Crystal record: Na2Cd3SeS3 (R3m)

Na2Cd3SeS3 was built from Na2Cd3Te4 (P-43m; itself a randomly generated crystal) by replacing Te by S, then replacing 25% of the S by Se in an ordered pattern.

We optimised the atoms and lattice with plane-wave PBEsol in VASP, keeping the symmetry. We then ran the hybrid HSE06@PBE (GPAW) on the result. For comparison we relaxed it with the machine-learned potential PET-OMAD-S.

Computing times, on virtual CPUs of a shared server
Method | k-points | One run
PBEsol (VASP) | 5×5×5 | not given
HSE06@PBE (GPAW) | 3×3×3 | 2.4 min on 2 CPUs
PET-OMAD-S | n/a | under 1 s on 1 CPU
One run is the wall time to compute the 9-atom cell from scratch, at fixed geometry with those k-points, plus any analysis of its bands, orbitals and charges, which differs between methods.

The formation energy's elemental references include the S8 molecule.

The crystal is trigonal (R3m). Its primitive cell in extended XYZ format, in Å:
9
Lattice="6.1075 -0.0386 -0.0386 -0.0386 -0.0386 6.1075 0.0386 -6.1075 0.0386" pbc="T T T"
Na 6.059 -0.087 6.059
Na 3.182 -2.964 3.182
Cd 6.054 -3.143 6.054
Cd 3.003 -0.092 6.054
Cd 6.054 -0.092 3.003
Se 1.571 -4.575 1.571
S 1.407 -1.547 4.599
S 4.599 -1.547 1.407
S 4.599 -4.739 4.599

Property | Method and value
Band gap (eV) | PBEsol gives 1.18, HSE06@PBE gives 2.12
Formation energy (eV/atom) | PBEsol gives −0.694, PET-OMAD-S gives −0.701
Volume per atom (Å³) | PBEsol gives 25.31, PET-OMAD-S gives 25.31
Bulk modulus (GPa) | PET-OMAD-S gives 39
Harmonic-mean electron mass (m_e) | PBEsol gives 0.151
Harmonic-mean hole mass (m_e) | PBEsol gives 0.44

In PBEsol the gap is direct; the valence edge is mainly S p and Se p; the conduction edge is mainly Cd s and S s.

At 0 K, PET-OMAD-S finds no imaginary vibration in a supercell of 72 atoms.